Relaxed structures from a DFT study of C2H4 adsorbed on Al-terminated γ-TiAl(110)

They can include metastable forms and reference structures, such as a clean host or a free molecule. Learned potentials proposed many of the starting structures, and made any amorphous part.

A slab (Al48C2H4Ti36), relaxed in rev-vdW-DF2 with the first 48 atoms held:
90
Lattice="12.1905 0 0 -4.0635 11.2331 0 0 0 25" pbc="T T F"
Al 0 1.404 6
Al 4.064 1.404 6
Al 8.127 1.404 6
Al 0 4.212 6
Al 4.064 4.212 6
Al 8.127 4.212 6
Al 0 7.021 6
Al 4.064 7.021 6
Al 8.127 7.021 6
Al 0 9.829 6
Al 4.064 9.829 6
Al 8.127 9.829 6
Ti 2.032 0 7.404
Ti 6.095 0 7.404
Ti 10.159 0 7.404
Ti 2.032 2.808 7.404
Ti 6.095 2.808 7.404
Ti 10.159 2.808 7.404
Ti -2.032 5.617 7.404
Ti 2.032 5.617 7.404
Ti 6.095 5.617 7.404
Ti -2.032 8.425 7.404
Ti 2.032 8.425 7.404
Ti 6.095 8.425 7.404
Al 0 1.404 8.808
Al 4.064 1.404 8.808
Al 8.127 1.404 8.808
Al 0 4.212 8.808
Al 4.064 4.212 8.808
Al 8.127 4.212 8.808
Al 0 7.021 8.808
Al 4.064 7.021 8.808
Al 8.127 7.021 8.808
Al 0 9.829 8.808
Al 4.064 9.829 8.808
Al 8.127 9.829 8.808
Ti 2.032 0 10.212
Ti 6.095 0 10.212
Ti 10.159 0 10.212
Ti 2.032 2.808 10.212
Ti 6.095 2.808 10.212
Ti 10.159 2.808 10.212
Ti -2.032 5.617 10.212
Ti 2.032 5.617 10.212
Ti 6.095 5.617 10.212
Ti -2.032 8.425 10.212
Ti 2.032 8.425 10.212
Ti 6.095 8.425 10.212
Al -0.012 1.432 11.645
Al 4.068 1.377 11.596
Al 8.139 1.434 11.647
Al 4.072 4.215 11.603
Al 4.074 7.03 11.607
Al 8.117 7.028 11.629
Al 0.002 9.786 11.622
Al 4.064 9.857 11.618
Al 8.123 9.852 11.643
Al -0.024 4.209 11.69
Al 8.132 4.203 11.652
Al -0.01 6.99 11.655
Ti 2.134 2.769 13.017
Ti 6.018 2.782 13.006
Ti 2.132 5.616 13.046
Ti 6.085 5.638 13.014
Ti 2.08 8.396 13.024
Ti 6.051 8.493 12.997
Ti -1.948 11.179 13.028
Ti 2.004 11.211 12.995
Ti 10.133 0.094 13.066
Ti -2.058 8.372 13.079
Ti 10.044 5.619 13.196
Ti 10.19 2.93 13.425
Al 0.164 1.324 14.302
Al 0.077 6.99 14.338
Al 7.964 7.107 14.349
Al 0.03 9.76 14.35
Al 8.097 9.85 14.343
Al 4.049 9.862 14.346
Al 4.095 1.358 14.355
Al 8 1.392 14.354
Al 0.296 4.158 14.381
Al 4.094 4.208 14.364
Al 7.827 4.172 14.394
Al 4.103 7.043 14.354
C 9.702 4.389 15.31
H 10.07 5.466 15.282
C 10.87 3.506 15.618
H 10.634 2.548 16.099
H 8.973 4.418 16.165
H -0.62 4.016 16.326

A slab (Al48C2H4Ti36), relaxed in rev-vdW-DF2 with the first 48 atoms held:
90
Lattice="12.1905 0 0 -4.0635 11.2331 0 0 0 25" pbc="T T F"
Al 0 1.404 6
Al 4.064 1.404 6
Al 8.127 1.404 6
Al 0 4.212 6
Al 4.064 4.212 6
Al 8.127 4.212 6
Al 0 7.021 6
Al 4.064 7.021 6
Al 8.127 7.021 6
Al 0 9.829 6
Al 4.064 9.829 6
Al 8.127 9.829 6
Ti 2.032 0 7.404
Ti 6.095 0 7.404
Ti 10.159 0 7.404
Ti 2.032 2.808 7.404
Ti 6.095 2.808 7.404
Ti 10.159 2.808 7.404
Ti -2.032 5.617 7.404
Ti 2.032 5.617 7.404
Ti 6.095 5.617 7.404
Ti -2.032 8.425 7.404
Ti 2.032 8.425 7.404
Ti 6.095 8.425 7.404
Al 0 1.404 8.808
Al 4.064 1.404 8.808
Al 8.127 1.404 8.808
Al 0 4.212 8.808
Al 4.064 4.212 8.808
Al 8.127 4.212 8.808
Al 0 7.021 8.808
Al 4.064 7.021 8.808
Al 8.127 7.021 8.808
Al 0 9.829 8.808
Al 4.064 9.829 8.808
Al 8.127 9.829 8.808
Ti 2.032 0 10.212
Ti 6.095 0 10.212
Ti 10.159 0 10.212
Ti 2.032 2.808 10.212
Ti 6.095 2.808 10.212
Ti 10.159 2.808 10.212
Ti -2.032 5.617 10.212
Ti 2.032 5.617 10.212
Ti 6.095 5.617 10.212
Ti -2.032 8.425 10.212
Ti 2.032 8.425 10.212
Ti 6.095 8.425 10.212
Al -0.002 1.408 11.638
Al 4.066 1.408 11.638
Al 8.127 1.402 11.633
Al -0.005 4.212 11.641
Al 4.068 4.213 11.64
Al 8.127 4.212 11.633
Al -0.002 7.016 11.638
Al 4.066 7.017 11.637
Al 8.127 7.023 11.633
Al 0 9.829 11.634
Al 4.063 9.827 11.634
Al 8.128 9.831 11.635
Ti 2.033 0.003 13.048
Ti 6.089 0.001 13.044
Ti 10.163 0.001 13.044
Ti -2.026 8.423 13.044
Ti 2.03 8.421 13.047
Ti 6.091 8.425 13.044
Ti 2.031 2.813 13.051
Ti 6.113 2.814 13.062
Ti 10.139 2.815 13.064
Ti 2.033 5.612 13.051
Ti 6.113 5.611 13.062
Ti 10.139 5.61 13.064
Al 8.126 1.389 14.349
Al 8.127 7.035 14.348
Al -0.003 1.408 14.367
Al 4.066 1.41 14.367
Al -0.004 4.212 14.372
Al 4.068 4.213 14.371
Al -0.003 7.015 14.367
Al 4.067 7.017 14.367
Al 0 9.829 14.366
Al 4.061 9.826 14.362
Al 8.129 9.832 14.362
Al 8.125 4.212 14.489
H 6.828 3.309 16.991
H 9.33 3.265 17.017
C 7.418 4.227 16.974
C 8.772 4.203 16.987
H 9.362 5.121 17.015
H 6.86 5.164 16.99

A slab (Al48C2H4Ti36), relaxed in rev-vdW-DF2 with the first 48 atoms held:
90
Lattice="12.1905 0 0 -4.0635 11.2331 0 0 0 25" pbc="T T F"
Al 0 1.404 6
Al 4.064 1.404 6
Al 8.127 1.404 6
Al 0 4.212 6
Al 4.064 4.212 6
Al 8.127 4.212 6
Al 0 7.021 6
Al 4.064 7.021 6
Al 8.127 7.021 6
Al 0 9.829 6
Al 4.064 9.829 6
Al 8.127 9.829 6
Ti 2.032 0 7.404
Ti 6.095 0 7.404
Ti 10.159 0 7.404
Ti 2.032 2.808 7.404
Ti 6.095 2.808 7.404
Ti 10.159 2.808 7.404
Ti -2.032 5.617 7.404
Ti 2.032 5.617 7.404
Ti 6.095 5.617 7.404
Ti -2.032 8.425 7.404
Ti 2.032 8.425 7.404
Ti 6.095 8.425 7.404
Al 0 1.404 8.808
Al 4.064 1.404 8.808
Al 8.127 1.404 8.808
Al 0 4.212 8.808
Al 4.064 4.212 8.808
Al 8.127 4.212 8.808
Al 0 7.021 8.808
Al 4.064 7.021 8.808
Al 8.127 7.021 8.808
Al 0 9.829 8.808
Al 4.064 9.829 8.808
Al 8.127 9.829 8.808
Ti 2.032 0 10.212
Ti 6.095 0 10.212
Ti 10.159 0 10.212
Ti 2.032 2.808 10.212
Ti 6.095 2.808 10.212
Ti 10.159 2.808 10.212
Ti -2.032 5.617 10.212
Ti 2.032 5.617 10.212
Ti 6.095 5.617 10.212
Ti -2.032 8.425 10.212
Ti 2.032 8.425 10.212
Ti 6.095 8.425 10.212
Al 0.001 1.406 11.634
Al 4.063 1.404 11.634
Al 8.126 1.402 11.634
Al -0.002 4.216 11.637
Al 4.066 4.216 11.638
Al 8.127 4.21 11.633
Al -0.005 7.021 11.64
Al 4.068 7.021 11.64
Al 8.127 7.021 11.633
Al -0.002 9.825 11.638
Al 4.066 9.825 11.637
Al 8.127 9.831 11.633
Ti 10.154 -0.001 13.044
Ti 2.033 2.811 13.047
Ti 6.089 2.809 13.044
Ti 10.163 2.809 13.044
Ti -2.026 11.232 13.044
Ti 2.03 11.23 13.047
Ti 2.031 5.621 13.051
Ti 6.114 5.622 13.063
Ti 10.14 5.623 13.063
Ti -2.051 8.419 13.064
Ti 2.033 8.42 13.051
Ti 6.113 8.419 13.062
Al 8.126 4.197 14.348
Al 8.127 9.844 14.348
Al 0.002 1.406 14.361
Al 4.063 1.404 14.366
Al 8.125 1.402 14.361
Al -0.003 4.216 14.367
Al 4.066 4.218 14.367
Al -0.004 7.02 14.372
Al 4.067 7.021 14.372
Al -0.003 9.823 14.367
Al 4.067 9.825 14.367
Al 8.126 7.02 14.49
H 6.867 6.092 16.995
H 9.371 6.093 17
C 7.442 7.02 16.973
C 8.796 7.02 16.976
H -2.821 7.948 17.001
H 6.866 7.947 16.995

A slab (Al48C2H4Ti36), relaxed in rev-vdW-DF2 with the first 48 atoms held:
90
Lattice="12.1905 0 0 -4.0635 11.2331 0 0 0 25" pbc="T T F"
Al 0 1.404 6
Al 4.064 1.404 6
Al 8.127 1.404 6
Al 0 4.212 6
Al 4.064 4.212 6
Al 8.127 4.212 6
Al 0 7.021 6
Al 4.064 7.021 6
Al 8.127 7.021 6
Al 0 9.829 6
Al 4.064 9.829 6
Al 8.127 9.829 6
Ti 2.032 0 7.404
Ti 6.095 0 7.404
Ti 10.159 0 7.404
Ti 2.032 2.808 7.404
Ti 6.095 2.808 7.404
Ti 10.159 2.808 7.404
Ti -2.032 5.617 7.404
Ti 2.032 5.617 7.404
Ti 6.095 5.617 7.404
Ti -2.032 8.425 7.404
Ti 2.032 8.425 7.404
Ti 6.095 8.425 7.404
Al 0 1.404 8.808
Al 4.064 1.404 8.808
Al 8.127 1.404 8.808
Al 0 4.212 8.808
Al 4.064 4.212 8.808
Al 8.127 4.212 8.808
Al 0 7.021 8.808
Al 4.064 7.021 8.808
Al 8.127 7.021 8.808
Al 0 9.829 8.808
Al 4.064 9.829 8.808
Al 8.127 9.829 8.808
Ti 2.032 0 10.212
Ti 6.095 0 10.212
Ti 10.159 0 10.212
Ti 2.032 2.808 10.212
Ti 6.095 2.808 10.212
Ti 10.159 2.808 10.212
Ti -2.032 5.617 10.212
Ti 2.032 5.617 10.212
Ti 6.095 5.617 10.212
Ti -2.032 8.425 10.212
Ti 2.032 8.425 10.212
Ti 6.095 8.425 10.212
Al 0.001 1.406 11.636
Al 4.064 1.404 11.635
Al 8.126 1.402 11.636
Al -0.001 4.216 11.638
Al 4.065 4.216 11.638
Al 8.127 4.212 11.631
Al -0.004 7.02 11.641
Al 4.067 7.021 11.641
Al 8.127 7.021 11.63
Al -0.001 9.825 11.638
Al 4.065 9.826 11.638
Al 8.127 9.83 11.631
Ti 2.037 0.002 13.045
Ti 10.157 0.001 13.045
Ti 2.035 2.814 13.049
Ti 6.09 2.806 13.045
Ti 10.161 2.807 13.045
Ti 2.029 11.227 13.049
Ti 2.032 5.622 13.059
Ti 6.113 5.622 13.054
Ti 10.141 5.621 13.053
Ti -2.049 8.42 13.053
Ti 2.032 8.419 13.059
Ti 6.113 8.42 13.053
Al 8.126 4.198 14.35
Al 8.129 9.843 14.35
Al 0.002 1.409 14.364
Al 4.064 1.404 14.367
Al 8.125 1.4 14.364
Al -0.005 4.217 14.369
Al 4.07 4.218 14.369
Al -0.016 7.02 14.377
Al 4.08 7.021 14.377
Al -0.007 9.823 14.369
Al 4.069 9.825 14.369
Al 8.128 7.021 14.457
C 8.132 6.347 17.15
C 8.142 7.694 17.15
H 7.197 5.784 17.173
H 9.058 5.77 17.168
H 7.215 8.271 17.174
H 9.076 8.258 17.168

A slab (Al48C2H4Ti36), relaxed in rev-vdW-DF2 with the first 48 atoms held:
90
Lattice="12.1905 0 0 -4.0635 11.2331 0 0 0 25" pbc="T T F"
Al 0 1.404 6
Al 4.064 1.404 6
Al 8.127 1.404 6
Al 0 4.212 6
Al 4.064 4.212 6
Al 8.127 4.212 6
Al 0 7.021 6
Al 4.064 7.021 6
Al 8.127 7.021 6
Al 0 9.829 6
Al 4.064 9.829 6
Al 8.127 9.829 6
Ti 2.032 0 7.404
Ti 6.095 0 7.404
Ti 10.159 0 7.404
Ti 2.032 2.808 7.404
Ti 6.095 2.808 7.404
Ti 10.159 2.808 7.404
Ti -2.032 5.617 7.404
Ti 2.032 5.617 7.404
Ti 6.095 5.617 7.404
Ti -2.032 8.425 7.404
Ti 2.032 8.425 7.404
Ti 6.095 8.425 7.404
Al 0 1.404 8.808
Al 4.064 1.404 8.808
Al 8.127 1.404 8.808
Al 0 4.212 8.808
Al 4.064 4.212 8.808
Al 8.127 4.212 8.808
Al 0 7.021 8.808
Al 4.064 7.021 8.808
Al 8.127 7.021 8.808
Al 0 9.829 8.808
Al 4.064 9.829 8.808
Al 8.127 9.829 8.808
Ti 2.032 0 10.212
Ti 6.095 0 10.212
Ti 10.159 0 10.212
Ti 2.032 2.808 10.212
Ti 6.095 2.808 10.212
Ti 10.159 2.808 10.212
Ti -2.032 5.617 10.212
Ti 2.032 5.617 10.212
Ti 6.095 5.617 10.212
Ti -2.032 8.425 10.212
Ti 2.032 8.425 10.212
Ti 6.095 8.425 10.212
Al 4.063 1.391 11.632
Al 8.127 1.43 11.605
Al -0.002 4.2 11.638
Al 4.056 4.188 11.624
Al 8.14 4.249 11.63
Al 0.003 7.026 11.633
Al 4.051 6.999 11.603
Al 4.052 9.83 11.6
Al 0.003 1.383 11.653
Al 8.14 7.049 11.656
Al 0.019 9.83 11.651
Al 8.133 9.827 11.696
Ti 6.143 0.028 13.006
Ti 10.059 0.025 13.02
Ti 6.137 2.839 13.008
Ti 10.129 2.839 13.036
Ti 2.048 5.563 13.007
Ti 6.058 5.623 13.027
Ti 2.069 8.4 13.002
Ti 5.982 8.402 13.026
Ti 2.031 2.73 13.074
Ti -1.998 5.684 13.083
Ti -1.951 8.49 13.223
Ti -1.976 11.169 13.221
Al -0.089 1.395 14.35
Al 4.178 1.433 14.335
Al 4.07 4.184 14.348
Al 0.124 6.984 14.348
Al 8.053 7.04 14.342
Al 8.105 1.439 14.356
Al 0.011 4.195 14.356
Al 8.126 4.262 14.352
Al 4.019 6.987 14.354
Al 4.008 9.83 14.363
Al 7.745 9.826 14.398
Al 0.457 9.831 14.651
C -1.683 9.832 15.083
H -2.327 8.879 15.173
H -2.331 10.783 15.171
C -0.741 9.836 16.265
H -0.756 8.926 16.876
H -0.759 10.75 16.872
